Relaxed structures: I4/mcm Mo2B(001) on P63/mmc MoSe2(0001)

3 cells of Mo2B(001) on 10 of MoSe2(0001), with [010] along [01-10]; the film is strained by +3.6% and −0.3% in the plane and −1.4% along its normal. The learned potential PET-MAD placed the film on the substrate, for up to three pairs of terminations. DFT then relaxed up to 6 Å on each side of the interface, with the rest of the substrate held and the rest of the film rigid, and the same atoms of each slab alone.

The interface (30 B, 100 Mo and 80 Se atoms), relaxed in r2SCAN+rVV10:
210
Lattice="4.9649 2.8665 0 -8.2749 14.3326 0 0 0 50.4" pbc="T T F"
Se 0.005 3.822 7.562
Se 3.315 3.822 7.562
Se -1.65 6.688 7.562
Se 1.66 6.688 7.562
Se -3.305 9.555 7.562
Se 0.005 9.555 7.562
Se -4.96 12.421 7.562
Se -1.65 12.421 7.562
Se -6.615 15.288 7.562
Se -3.305 15.288 7.562
Mo 0.003 1.91 9.217
Mo -1.652 4.777 9.217
Mo 1.658 4.777 9.217
Mo -3.307 7.643 9.217
Mo 0.003 7.643 9.217
Mo -4.962 10.51 9.217
Mo -1.652 10.51 9.217
Mo -6.617 13.376 9.217
Mo -3.307 13.376 9.217
Mo -4.962 16.243 9.217
Se 0.002 3.821 10.866
Se 3.312 3.821 10.866
Se -1.653 6.687 10.866
Se 1.657 6.687 10.866
Se -3.307 9.553 10.866
Se 0.002 9.553 10.866
Se -4.962 12.42 10.866
Se -1.653 12.42 10.866
Se -6.617 15.287 10.866
Se -3.308 15.287 10.866
Se 0 1.911 14.151
Se 3.31 1.911 14.151
Se -1.655 4.777 14.151
Se 1.655 4.778 14.151
Se -3.31 7.644 14.151
Se 0 7.644 14.151
Se -4.965 10.511 14.151
Se -1.655 10.511 14.151
Se -6.62 13.377 14.151
Se -3.31 13.377 14.151
Mo 1.655 0.956 15.81
Mo 0 3.822 15.81
Mo 3.31 3.822 15.81
Mo -1.655 6.689 15.81
Mo 1.655 6.689 15.81
Mo -3.31 9.555 15.81
Mo 0 9.555 15.81
Mo -4.965 12.422 15.81
Mo -1.655 12.422 15.81
Mo -3.31 15.288 15.81
Se 0 1.911 17.469
Se 3.31 1.911 17.469
Se -1.655 4.777 17.469
Se 1.655 4.778 17.469
Se -3.31 7.644 17.469
Se 0 7.644 17.469
Se -4.965 10.511 17.469
Se -1.655 10.511 17.469
Se -6.62 13.377 17.469
Se -3.31 13.377 17.469
Se 1.655 0.956 20.714
Se 0 3.822 20.714
Se 3.31 3.822 20.714
Se -1.655 6.689 20.714
Se 1.655 6.689 20.714
Se -3.31 9.555 20.714
Se 0 9.555 20.714
Se -4.965 12.422 20.714
Se -1.655 12.422 20.714
Se -3.31 15.288 20.714
Mo 0 1.911 22.373
Mo 3.31 1.911 22.373
Mo -1.655 4.777 22.373
Mo 1.655 4.778 22.373
Mo -3.31 7.644 22.373
Mo 0 7.644 22.373
Mo -4.965 10.511 22.373
Mo -1.655 10.511 22.373
Mo -6.62 13.377 22.373
Mo -3.31 13.377 22.373
Se 1.655 0.956 24.032
Se 0 3.822 24.032
Se 3.31 3.822 24.032
Se -1.655 6.689 24.032
Se 1.655 6.689 24.032
Se -3.31 9.555 24.032
Se 0 9.555 24.032
Se -4.965 12.422 24.032
Se -1.655 12.422 24.032
Se -3.31 15.288 24.032
Se -1.59 4.771 27.238
Se 0.064 7.633 27.179
Se -3.24 7.662 27.156
Se -1.596 10.547 27.158
Se -4.935 10.553 27.187
Se 1.704 4.747 27.299
Se -6.614 13.412 27.31
Se -3.275 13.417 27.25
Se 0.004 1.884 27.362
Se 3.298 1.903 27.368
Mo -1.607 6.725 28.845
Mo -3.254 9.582 28.795
Mo 0.062 9.57 28.792
Mo 0.027 3.841 28.943
Mo 1.692 6.715 28.872
Mo -4.918 12.417 28.882
Mo -1.588 12.423 28.854
Mo 3.312 3.812 29.021
Mo -6.623 15.273 29.03
Mo -3.269 15.284 28.955
Se -3.281 7.698 30.482
Se 0.046 7.705 30.519
Se -4.877 10.496 30.527
Se -1.579 10.483 30.486
Se -1.665 4.842 30.58
Se 1.634 4.852 30.618
Se -6.559 13.299 30.634
Se -3.253 13.311 30.59
Se -0.049 1.959 30.734
Se -4.939 16.171 30.733
Mo 1.15 1.094 32.981
Mo -0.986 3.05 33.038
Mo 3.228 3.235 32.988
Mo -1.566 5.861 33.013
Mo -3.777 7.772 33.023
Mo 0.456 8.06 33.035
Mo -1.736 9.963 33.021
Mo -4.337 10.624 33.037
Mo -2.288 12.825 33.011
Mo -4.426 14.758 33.042
Mo 1.109 5.223 33.056
Mo -6.464 12.607 33.057
B 1.149 3.155 34.037
B 2.224 6.987 34.083
B -1.644 7.915 34.087
B -0.543 11.741 34.087
B -4.38 12.695 34.076
B -3.266 16.542 34.056
Mo 0.004 1.412 35.238
Mo 2.917 2.09 35.242
Mo -0.615 4.247 35.262
Mo 2.324 4.911 35.282
Mo -2.789 6.168 35.268
Mo 0.146 6.844 35.29
Mo -3.402 9.007 35.278
Mo -0.477 9.674 35.278
Mo -5.542 10.962 35.289
Mo -2.63 11.626 35.266
Mo -6.122 13.815 35.28
Mo -3.206 14.465 35.259
B 1.143 3.155 36.47
B 2.248 6.977 36.468
B -1.629 7.926 36.467
B -0.528 11.75 36.467
B -4.376 12.715 36.469
B -3.272 16.536 36.454
Mo 1.198 1.078 37.622
Mo -0.954 3.017 37.623
Mo 3.234 3.291 37.623
Mo 1.074 5.236 37.628
Mo -1.559 5.854 37.628
Mo -3.717 7.79 37.627
Mo 0.473 8.074 37.63
Mo -1.688 10.009 37.626
Mo -4.311 10.63 37.63
Mo -6.471 12.57 37.626
Mo -2.287 12.847 37.628
Mo -4.438 14.791 37.621
B 1.141 3.156 38.782
B 2.244 6.979 38.782
B -1.617 7.934 38.782
B -0.514 11.757 38.782
B -4.375 12.711 38.782
B -3.272 16.534 38.782
Mo -0.024 1.404 39.961
Mo 2.903 2.067 39.96
Mo -0.622 4.243 39.96
Mo 2.303 4.908 39.962
Mo -2.783 6.182 39.961
Mo 0.145 6.845 39.96
Mo -3.38 9.02 39.96
Mo -0.455 9.685 39.962
Mo -5.541 10.959 39.961
Mo -2.613 11.622 39.96
Mo -6.139 13.798 39.96
Mo -3.214 14.463 39.962
B 1.141 3.156 41.09
B 2.244 6.976 41.091
B -1.617 7.934 41.09
B -0.514 11.754 41.091
B -4.375 12.711 41.09
B -3.273 16.532 41.091
Mo 1.201 1.086 42.267
Mo -0.959 3.022 42.266
Mo 3.237 3.285 42.267
Mo 1.08 5.227 42.268
Mo -1.557 5.863 42.267
Mo -3.718 7.799 42.266
Mo 0.479 8.062 42.267
Mo -1.678 10.004 42.268
Mo -4.315 10.641 42.267
Mo -6.476 12.577 42.266
Mo -2.279 12.84 42.267
Mo -4.436 14.782 42.268
B 1.139 3.155 42.916
B 2.244 6.977 42.918
B -1.619 7.933 42.916
B -0.514 11.755 42.918
B -4.378 12.71 42.916
B -3.273 16.532 42.918

The strained slab of I4/mcm Mo2B(001) alone (30 B and 60 Mo atoms), relaxed in r2SCAN+rVV10:
90
Lattice="4.9649 2.8665 0 -8.2749 14.3326 0 0 0 23.04" pbc="T T F"
Mo 1.25 1.258 6.574
Mo -0.804 3.026 6.59
Mo 3.176 3.305 6.588
Mo 1.124 5.076 6.575
Mo -1.54 5.892 6.598
Mo -3.814 7.892 6.574
Mo 0.533 8.041 6.598
Mo -1.586 10.111 6.589
Mo -4.317 10.552 6.589
Mo -6.433 12.623 6.598
Mo -2.088 12.774 6.574
Mo -4.366 14.77 6.598
B 2.279 6.934 7.475
B -1.624 7.96 7.47
B -4.277 12.703 7.473
B -3.216 16.596 7.472
B 1.187 3.166 7.868
B -0.469 11.765 7.869
Mo 0.024 1.356 8.827
Mo 3.009 2.072 8.823
Mo -0.635 4.259 8.823
Mo 2.349 4.975 8.827
Mo -2.703 6.199 8.798
Mo 0.212 6.88 8.798
Mo -3.285 9 8.827
Mo -0.433 9.64 8.823
Mo -5.47 11.023 8.824
Mo -2.617 11.663 8.827
Mo -6.115 13.784 8.798
Mo -3.199 14.465 8.798
B 1.186 3.165 9.893
B -0.469 11.765 9.893
B 2.28 6.997 10.098
B -1.569 7.93 10.099
B -4.333 12.733 10.098
B -3.217 16.534 10.099
Mo 1.258 1.11 11.17
Mo -0.887 3.02 11.171
Mo 3.26 3.311 11.17
Mo 1.116 5.222 11.17
Mo -1.51 5.867 11.187
Mo -3.688 7.809 11.171
Mo 0.523 8.08 11.187
Mo -1.631 10.042 11.17
Mo -4.271 10.622 11.17
Mo -6.424 12.584 11.188
Mo -2.214 12.855 11.17
Mo -4.392 14.797 11.187
B 1.187 3.166 12.334
B 2.29 6.989 12.333
B -1.571 7.943 12.334
B -0.468 11.766 12.333
B -4.329 12.721 12.334
B -3.226 16.544 12.333
Mo 0.022 1.414 13.513
Mo 2.949 2.077 13.511
Mo -0.576 4.252 13.512
Mo 2.349 4.918 13.513
Mo -2.737 6.191 13.513
Mo 0.191 6.854 13.511
Mo -3.335 9.03 13.512
Mo -0.41 9.695 13.513
Mo -5.495 10.969 13.513
Mo -2.568 11.632 13.511
Mo -6.093 13.807 13.512
Mo -3.168 14.473 13.513
B 1.187 3.166 14.642
B 2.29 6.986 14.642
B -1.571 7.943 14.642
B -0.469 11.764 14.642
B -4.329 12.721 14.642
B -3.227 16.541 14.642
Mo 1.247 1.095 15.818
Mo -0.914 3.031 15.817
Mo 3.283 3.294 15.818
Mo 1.126 5.236 15.819
Mo -1.511 5.873 15.818
Mo -3.672 7.809 15.817
Mo 0.525 8.072 15.818
Mo -1.632 10.014 15.819
Mo -4.269 10.65 15.818
Mo -6.43 12.586 15.817
Mo -2.233 12.849 15.818
Mo -4.391 14.791 15.819
B 1.185 3.165 16.467
B 2.29 6.987 16.469
B -1.573 7.942 16.467
B -0.468 11.764 16.469
B -4.332 12.72 16.467
B -3.227 16.542 16.469

The interface (30 B, 100 Mo and 80 Se atoms), relaxed in r2SCAN+rVV10:
210
Lattice="4.9649 2.8665 0 -8.2749 14.3326 0 0 0 50.4" pbc="T T F"
Se 0.005 3.822 7.442
Se 3.315 3.822 7.442
Se -1.65 6.688 7.442
Se 1.66 6.688 7.442
Se -3.305 9.555 7.442
Se 0.005 9.555 7.442
Se -4.96 12.421 7.442
Se -1.65 12.421 7.442
Se -6.615 15.288 7.442
Se -3.305 15.288 7.442
Mo 0.003 1.91 9.097
Mo -1.652 4.777 9.097
Mo 1.658 4.777 9.097
Mo -3.307 7.643 9.097
Mo 0.003 7.643 9.097
Mo -4.962 10.51 9.097
Mo -1.652 10.51 9.097
Mo -6.617 13.376 9.097
Mo -3.307 13.376 9.097
Mo -4.962 16.243 9.097
Se 0.002 3.821 10.746
Se 3.312 3.821 10.746
Se -1.653 6.687 10.746
Se 1.657 6.687 10.746
Se -3.307 9.553 10.746
Se 0.002 9.553 10.746
Se -4.962 12.42 10.746
Se -1.653 12.42 10.746
Se -6.617 15.287 10.746
Se -3.308 15.287 10.746
Se 0 1.911 14.03
Se 3.31 1.911 14.03
Se -1.655 4.777 14.03
Se 1.655 4.778 14.03
Se -3.31 7.644 14.03
Se 0 7.644 14.03
Se -4.965 10.511 14.03
Se -1.655 10.511 14.03
Se -6.62 13.377 14.03
Se -3.31 13.377 14.03
Mo 1.655 0.956 15.69
Mo 0 3.822 15.69
Mo 3.31 3.822 15.69
Mo -1.655 6.689 15.69
Mo 1.655 6.689 15.69
Mo -3.31 9.555 15.69
Mo 0 9.555 15.69
Mo -4.965 12.422 15.69
Mo -1.655 12.422 15.69
Mo -3.31 15.288 15.69
Se 0 1.911 17.349
Se 3.31 1.911 17.349
Se -1.655 4.777 17.349
Se 1.655 4.778 17.349
Se -3.31 7.644 17.349
Se 0 7.644 17.349
Se -4.965 10.511 17.349
Se -1.655 10.511 17.349
Se -6.62 13.377 17.349
Se -3.31 13.377 17.349
Se 1.655 0.956 20.593
Se 0 3.822 20.593
Se 3.31 3.822 20.593
Se -1.655 6.689 20.593
Se 1.655 6.689 20.593
Se -3.31 9.555 20.593
Se 0 9.555 20.593
Se -4.965 12.422 20.593
Se -1.655 12.422 20.593
Se -3.31 15.288 20.593
Mo 0 1.911 22.253
Mo 3.31 1.911 22.253
Mo -1.655 4.777 22.253
Mo 1.655 4.778 22.253
Mo -3.31 7.644 22.253
Mo 0 7.644 22.253
Mo -4.965 10.511 22.253
Mo -1.655 10.511 22.253
Mo -6.62 13.377 22.253
Mo -3.31 13.377 22.253
Se 1.655 0.956 23.912
Se 0 3.822 23.912
Se 3.31 3.822 23.912
Se -1.655 6.689 23.912
Se 1.655 6.689 23.912
Se -3.31 9.555 23.912
Se 0 9.555 23.912
Se -4.965 12.422 23.912
Se -1.655 12.422 23.912
Se -3.31 15.288 23.912
Se -3.271 7.668 27.026
Se -1.649 10.542 27.014
Se -1.65 4.777 27.105
Se 0.01 7.671 27.064
Se -4.952 10.57 27.087
Se -3.327 13.429 27.121
Se 3.292 1.94 27.25
Se 1.656 4.749 27.168
Se -6.584 13.438 27.184
Se -0.03 1.887 27.269
Mo -1.661 6.731 28.729
Mo 1.625 6.713 28.741
Mo -3.271 9.556 28.689
Mo 0.022 9.634 28.674
Mo -1.643 12.414 28.691
Mo -0.03 3.877 28.816
Mo -4.94 12.437 28.816
Mo -3.241 15.311 28.801
Mo 3.238 3.835 28.927
Mo -6.605 15.281 28.908
Se -1.745 4.817 30.406
Se -3.287 7.687 30.399
Se 0.009 7.778 30.353
Se -4.939 10.408 30.373
Se -1.634 10.522 30.374
Se -3.211 13.385 30.428
Se -0.071 2.004 30.535
Se 1.53 4.899 30.556
Se -6.584 13.342 30.58
Se -4.876 16.168 30.565
B -1.045 6.603 32.437
B -3.816 11.469 32.432
B 1.691 1.852 32.481
Mo -0.064 2.887 33.041
Mo -2.166 4.861 33.006
Mo -2.794 7.772 33.021
Mo 0.12 8.328 33.04
Mo -4.989 9.736 33.041
Mo -2.057 10.321 33
Mo -2.719 13.23 33.002
Mo 2.804 3.657 33.142
Mo 0.721 5.462 33.102
Mo -7.657 14.357 33.114
Mo -4.814 15.161 33.055
Mo -5.588 12.587 33.159
B 0.051 10.466 34.084
B -1.071 6.631 34.23
B -3.775 11.422 34.219
B 1.692 1.854 34.269
B 2.826 5.713 34.257
B -2.733 15.211 34.302
Mo -3.173 6.53 35.326
Mo 1.035 6.796 35.341
Mo -1.106 8.741 35.337
Mo -3.761 9.318 35.341
Mo -1.697 11.525 35.33
Mo -0.385 1.733 35.363
Mo 1.653 3.951 35.379
Mo -0.988 4.577 35.35
Mo -5.892 11.25 35.351
Mo -3.881 13.472 35.355
Mo -6.522 14.107 35.39
Mo -4.491 16.331 35.361
B 2.806 5.695 36.509
B -1.058 6.646 36.548
B -2.713 15.227 36.49
B 1.706 1.864 36.585
B 0.048 10.463 36.563
B -3.802 11.412 36.568
Mo -0.058 2.958 37.694
Mo 2.876 3.612 37.697
Mo -2.225 4.893 37.694
Mo 0.708 5.54 37.696
Mo -2.816 7.736 37.694
Mo 0.118 8.39 37.697
Mo -4.983 9.67 37.694
Mo -2.05 10.318 37.696
Mo -5.574 12.513 37.694
Mo -2.64 13.167 37.697
Mo -7.742 14.448 37.694
Mo -4.809 15.096 37.696
B 1.705 1.862 38.813
B -1.054 6.64 38.813
B -3.812 11.417 38.813
B 2.808 5.684 38.892
B 0.05 10.461 38.892
B -2.708 15.239 38.892
Mo -0.384 1.732 40.066
Mo 1.647 3.921 40.053
Mo -0.999 4.58 40.055
Mo -3.142 6.509 40.066
Mo 1.033 6.767 40.064
Mo -1.112 8.698 40.053
Mo -3.757 9.357 40.055
Mo -5.9 11.287 40.066
Mo -1.726 11.544 40.064
Mo -3.87 13.476 40.053
Mo -6.515 14.135 40.055
Mo -4.484 16.322 40.064
B 1.703 1.861 41.237
B 2.808 5.683 41.219
B -1.056 6.639 41.237
B 0.05 10.46 41.219
B -3.814 11.416 41.237
B -2.708 15.238 41.219
Mo -0.045 2.955 42.323
Mo 2.828 3.614 42.329
Mo -2.182 4.887 42.328
Mo 0.69 5.542 42.32
Mo -2.803 7.733 42.323
Mo 0.07 8.391 42.329
Mo -4.94 9.665 42.328
Mo -2.068 10.32 42.32
Mo -5.561 12.511 42.323
Mo -2.689 13.169 42.329
Mo -7.698 14.442 42.328
Mo -4.826 15.097 42.32
B 1.702 1.859 43.024
B -1.056 6.636 43.024
B -3.814 11.414 43.024

The strained slab of I4/mcm Mo2B(001) alone (30 B and 60 Mo atoms), relaxed in r2SCAN+rVV10:
90
Lattice="4.9649 2.8665 0 -8.2749 14.3326 0 0 0 24" pbc="T T F"
B 1.717 1.896 6.654
B -1.042 6.674 6.654
B -3.8 11.451 6.654
Mo -0.032 3.012 7.39
Mo 2.836 3.665 7.376
Mo -2.161 4.905 7.376
Mo 0.707 5.559 7.391
Mo -2.79 7.789 7.391
Mo 0.078 8.443 7.376
Mo -4.92 9.682 7.376
Mo -2.051 10.336 7.391
Mo -5.548 12.566 7.39
Mo -2.68 13.22 7.376
Mo -7.678 14.46 7.376
Mo -4.81 15.114 7.391
B 1.717 1.896 8.496
B 2.82 5.718 8.532
B -1.042 6.674 8.496
B 0.062 10.496 8.533
B -3.8 11.451 8.496
B -2.697 15.273 8.531
Mo -0.364 1.77 9.648
Mo -3.123 6.547 9.648
Mo 1.04 6.8 9.649
Mo -5.881 11.325 9.648
Mo -1.719 11.577 9.649
Mo -4.477 16.355 9.649
Mo 1.672 3.964 9.658
Mo -0.997 4.606 9.657
Mo -1.086 8.741 9.658
Mo -3.755 9.383 9.657
Mo -3.845 13.519 9.658
Mo -6.513 14.16 9.657
B 2.819 5.718 10.806
B 0.061 10.496 10.806
B -2.697 15.273 10.807
B 1.718 1.896 10.896
B -1.04 6.674 10.897
B -3.798 11.451 10.897
Mo -0.045 2.992 11.998
Mo 2.889 3.646 12.001
Mo -2.213 4.927 11.998
Mo 0.72 5.574 12
Mo -2.804 7.769 11.998
Mo 0.13 8.424 12.001
Mo -4.971 9.704 11.998
Mo -2.038 10.352 12
Mo -5.562 12.547 11.998
Mo -2.628 13.201 12.001
Mo -7.729 14.482 11.998
Mo -4.796 15.129 12
B 1.717 1.896 13.117
B -1.041 6.673 13.117
B -3.8 11.451 13.117
B 2.821 5.718 13.196
B 0.062 10.495 13.196
B -2.696 15.273 13.196
Mo -0.371 1.766 14.37
Mo 1.659 3.955 14.357
Mo -0.986 4.614 14.359
Mo -3.13 6.543 14.37
Mo 1.045 6.801 14.368
Mo -1.099 8.732 14.357
Mo -3.745 9.391 14.359
Mo -5.888 11.321 14.37
Mo -1.713 11.578 14.368
Mo -3.858 13.51 14.357
Mo -6.503 14.169 14.359
Mo -4.471 16.356 14.368
B 1.715 1.895 15.541
B 2.821 5.717 15.524
B -1.043 6.673 15.541
B 0.062 10.494 15.524
B -3.802 11.45 15.541
B -2.696 15.272 15.524
Mo -0.032 2.989 16.627
Mo 2.84 3.648 16.633
Mo -2.169 4.921 16.632
Mo 0.703 5.576 16.624
Mo -2.79 7.767 16.627
Mo 0.082 8.425 16.633
Mo -4.928 9.699 16.632
Mo -2.056 10.354 16.624
Mo -5.549 12.544 16.627
Mo -2.676 13.203 16.633
Mo -7.686 14.476 16.632
Mo -4.814 15.131 16.624
B 1.714 1.893 17.328
B -1.044 6.67 17.328
B -3.802 11.448 17.328

The interface (30 B, 100 Mo and 80 Se atoms), relaxed in r2SCAN+rVV10:
210
Lattice="4.9649 2.8665 0 -8.2749 14.3326 0 0 0 48" pbc="T T F"
Se 0.005 3.822 6.502
Se 3.315 3.822 6.502
Se -1.65 6.688 6.502
Se 1.66 6.688 6.502
Se -3.305 9.555 6.502
Se 0.005 9.555 6.502
Se -4.96 12.421 6.502
Se -1.65 12.421 6.502
Se -6.615 15.288 6.502
Se -3.305 15.288 6.502
Mo 0.003 1.91 8.157
Mo -1.652 4.777 8.157
Mo 1.658 4.777 8.157
Mo -3.307 7.643 8.157
Mo 0.003 7.643 8.157
Mo -4.962 10.51 8.157
Mo -1.652 10.51 8.157
Mo -6.617 13.376 8.157
Mo -3.307 13.376 8.157
Mo -4.962 16.243 8.157
Se 0.002 3.821 9.806
Se 3.312 3.821 9.806
Se -1.653 6.687 9.806
Se 1.657 6.687 9.806
Se -3.307 9.553 9.806
Se 0.002 9.553 9.806
Se -4.962 12.42 9.806
Se -1.653 12.42 9.806
Se -6.617 15.287 9.806
Se -3.308 15.287 9.806
Se 0 1.911 13.091
Se 3.31 1.911 13.091
Se -1.655 4.777 13.091
Se 1.655 4.778 13.091
Se -3.31 7.644 13.091
Se 0 7.644 13.091
Se -4.965 10.511 13.091
Se -1.655 10.511 13.091
Se -6.62 13.377 13.091
Se -3.31 13.377 13.091
Mo 1.655 0.956 14.75
Mo 0 3.822 14.75
Mo 3.31 3.822 14.75
Mo -1.655 6.689 14.75
Mo 1.655 6.689 14.75
Mo -3.31 9.555 14.75
Mo 0 9.555 14.75
Mo -4.965 12.422 14.75
Mo -1.655 12.422 14.75
Mo -3.31 15.288 14.75
Se 0 1.911 16.409
Se 3.31 1.911 16.409
Se -1.655 4.777 16.409
Se 1.655 4.778 16.409
Se -3.31 7.644 16.409
Se 0 7.644 16.409
Se -4.965 10.511 16.409
Se -1.655 10.511 16.409
Se -6.62 13.377 16.409
Se -3.31 13.377 16.409
Se 1.655 0.956 19.654
Se 0 3.822 19.654
Se 3.31 3.822 19.654
Se -1.655 6.689 19.654
Se 1.655 6.689 19.654
Se -3.31 9.555 19.654
Se 0 9.555 19.654
Se -4.965 12.422 19.654
Se -1.655 12.422 19.654
Se -3.31 15.288 19.654
Mo 0 1.911 21.313
Mo 3.31 1.911 21.313
Mo -1.655 4.777 21.313
Mo 1.655 4.778 21.313
Mo -3.31 7.644 21.313
Mo 0 7.644 21.313
Mo -4.965 10.511 21.313
Mo -1.655 10.511 21.313
Mo -6.62 13.377 21.313
Mo -3.31 13.377 21.313
Se 1.655 0.956 22.972
Se 0 3.822 22.972
Se 3.31 3.822 22.972
Se -1.655 6.689 22.972
Se 1.655 6.689 22.972
Se -3.31 9.555 22.972
Se 0 9.555 22.972
Se -4.965 12.422 22.972
Se -1.655 12.422 22.972
Se -3.31 15.288 22.972
Se 0.046 1.925 26.08
Se 3.34 1.959 26.095
Se -1.634 4.808 26.094
Se 1.683 4.796 26.07
Se 0.018 7.68 26.127
Se -6.604 13.4 26.11
Se -3.263 7.674 26.166
Se -4.968 10.509 26.188
Se -1.631 10.542 26.196
Se -3.296 13.377 26.159
Mo 0.029 3.826 27.718
Mo 3.347 3.879 27.748
Mo 1.681 6.684 27.731
Mo 1.699 1.001 27.757
Mo -1.595 6.682 27.8
Mo -3.281 9.573 27.834
Mo 0.063 9.565 27.812
Mo -4.989 12.458 27.791
Mo -3.315 15.339 27.759
Mo -1.662 12.447 27.864
Se 0.086 1.963 29.413
Se 3.357 2.026 29.425
Se -1.628 4.699 29.415
Se 1.641 4.778 29.396
Se 0.103 7.633 29.448
Se -6.668 13.438 29.431
Se -3.216 7.641 29.474
Se -1.599 10.48 29.496
Se -4.962 10.578 29.481
Se -3.389 13.463 29.465
B 3.377 4.788 31.682
B -0.506 5.762 31.698
B -2.126 14.298 31.745
B -5.978 15.273 31.7
B 0.618 9.602 31.773
B -3.236 10.522 31.803
Mo 0.509 2.069 32.236
Mo 1.288 4.635 32.232
Mo -7.147 13.532 32.248
Mo 3.481 2.678 32.279
Mo -1.692 4.029 32.279
Mo 0.656 7.513 32.252
Mo -5.002 11.56 32.348
Mo -2.248 6.881 32.394
Mo -1.478 9.471 32.365
Mo -4.23 14.149 32.36
Mo -4.405 8.769 32.453
Mo -2.063 12.264 32.462
B 3.376 4.788 33.464
B -0.456 5.727 33.486
B -6.018 15.298 33.486
B 0.622 9.533 33.583
B -3.242 10.519 33.626
B -2.141 14.374 33.555
Mo 0.17 0.844 34.621
Mo 2.218 3.036 34.625
Mo -0.432 3.662 34.628
Mo 1.617 5.852 34.626
Mo -5.961 13.247 34.649
Mo -2.558 5.589 34.659
Mo -0.523 7.782 34.652
Mo -3.174 8.431 34.7
Mo -5.345 10.405 34.69
Mo -1.14 10.643 34.696
Mo -3.308 12.611 34.697
Mo -3.923 15.439 34.651
B 0.625 9.547 35.848
B 3.377 4.784 35.858
B -0.473 5.73 35.878
B -3.24 10.52 35.852
B -2.145 14.357 35.864
B -6.005 15.304 35.871
Mo 0.513 2.059 36.989
Mo 3.447 2.713 36.992
Mo -1.655 3.993 36.989
Mo 1.278 4.641 36.991
Mo -2.246 6.836 36.989
Mo 0.688 7.49 36.992
Mo -4.413 8.771 36.989
Mo -1.48 9.418 36.991
Mo -5.004 11.614 36.989
Mo -2.07 12.268 36.992
Mo -7.171 13.548 36.989
Mo -4.238 14.196 36.991
B 3.378 4.784 38.121
B -0.483 5.74 38.11
B 0.62 9.562 38.121
B -3.242 10.517 38.11
B -2.138 14.339 38.121
B -6 15.295 38.11
Mo 0.182 0.853 39.358
Mo 2.235 3.023 39.359
Mo -0.447 3.678 39.361
Mo -2.576 5.631 39.358
Mo 1.606 5.845 39.358
Mo -0.523 7.8 39.359
Mo -3.206 8.456 39.361
Mo -5.334 10.408 39.358
Mo -1.152 10.623 39.358
Mo -3.282 12.578 39.359
Mo -5.964 13.233 39.361
Mo -3.91 15.4 39.358
B 3.377 4.788 40.679
B -0.487 5.736 40.708
B 0.619 9.565 40.679
B -3.245 10.514 40.708
B -2.139 14.343 40.679
B -6.004 15.291 40.708
Mo 0.519 2.052 41.579
Mo 3.448 2.725 41.578
Mo -1.679 3.986 41.576
Mo 1.266 4.642 41.574
Mo -2.24 6.83 41.579
Mo 0.69 7.503 41.578
Mo -4.437 8.763 41.576
Mo -1.492 9.419 41.574
Mo -4.998 11.607 41.579
Mo -2.068 12.28 41.578
Mo -7.195 13.541 41.576
Mo -4.251 14.197 41.574

The strained slab of I4/mcm Mo2B(001) alone (30 B and 60 Mo atoms), relaxed in r2SCAN+rVV10:
90
Lattice="4.9649 2.8665 0 -8.2749 14.3326 0 0 0 23.04" pbc="T T F"
B 3.406 4.81 6.552
B -0.455 5.766 6.551
B 0.648 9.588 6.552
B -3.214 10.543 6.551
B -2.11 14.365 6.552
B -5.972 15.321 6.551
Mo 0.544 2.084 7.232
Mo 3.476 2.74 7.232
Mo -1.629 4.014 7.232
Mo 1.303 4.67 7.232
Mo -2.214 6.861 7.232
Mo 0.718 7.517 7.232
Mo -4.388 8.792 7.232
Mo -1.455 9.448 7.232
Mo -4.972 11.639 7.232
Mo -2.04 12.294 7.232
Mo -7.146 13.569 7.232
Mo -4.213 14.225 7.232
B 3.406 4.81 8.409
B -0.456 5.766 8.405
B 0.648 9.588 8.409
B -3.214 10.543 8.405
B -2.11 14.365 8.409
B -5.972 15.321 8.405
Mo 0.215 0.878 9.547
Mo 2.267 3.055 9.547
Mo -0.419 3.699 9.547
Mo -2.543 5.655 9.546
Mo 1.633 5.876 9.547
Mo -0.492 7.832 9.547
Mo -3.177 8.476 9.547
Mo -5.302 10.433 9.547
Mo -1.125 10.654 9.547
Mo -3.25 12.61 9.547
Mo -5.936 13.254 9.547
Mo -3.884 15.431 9.547
B 3.405 4.81 10.757
B -0.454 5.766 10.768
B 0.647 9.588 10.757
B -3.212 10.543 10.767
B -2.111 14.365 10.757
B -5.971 15.321 10.768
Mo 0.54 2.084 11.88
Mo 3.474 2.738 11.882
Mo -1.627 4.019 11.88
Mo 1.306 4.667 11.882
Mo -2.218 6.862 11.88
Mo 0.716 7.516 11.882
Mo -4.385 8.796 11.88
Mo -1.452 9.444 11.882
Mo -4.976 11.639 11.88
Mo -2.042 12.293 11.882
Mo -7.143 13.574 11.88
Mo -4.21 14.222 11.882
B 3.406 4.81 13.012
B -0.455 5.765 13.001
B 0.648 9.587 13.012
B -3.214 10.543 13.001
B -2.11 14.365 13.012
B -5.972 15.32 13.001
Mo 0.21 0.879 14.248
Mo -2.548 5.656 14.248
Mo 1.634 5.871 14.248
Mo -5.306 10.434 14.248
Mo -1.124 10.648 14.248
Mo -3.882 15.426 14.248
Mo 2.263 3.049 14.25
Mo -0.42 3.704 14.251
Mo -0.496 7.826 14.25
Mo -3.178 8.481 14.251
Mo -3.254 12.604 14.25
Mo -5.936 13.259 14.251
B 3.405 4.813 15.569
B -0.459 5.762 15.599
B 0.647 9.591 15.569
B -3.217 10.539 15.599
B -2.112 14.368 15.569
B -5.976 15.317 15.599
Mo 0.547 2.078 16.469
Mo 3.476 2.751 16.469
Mo -1.651 4.011 16.467
Mo 1.294 4.667 16.465
Mo -2.212 6.856 16.469
Mo 0.718 7.528 16.469
Mo -4.409 8.789 16.467
Mo -1.465 9.445 16.465
Mo -4.97 11.633 16.469
Mo -2.04 12.306 16.469
Mo -7.167 13.566 16.467
Mo -4.223 14.222 16.465
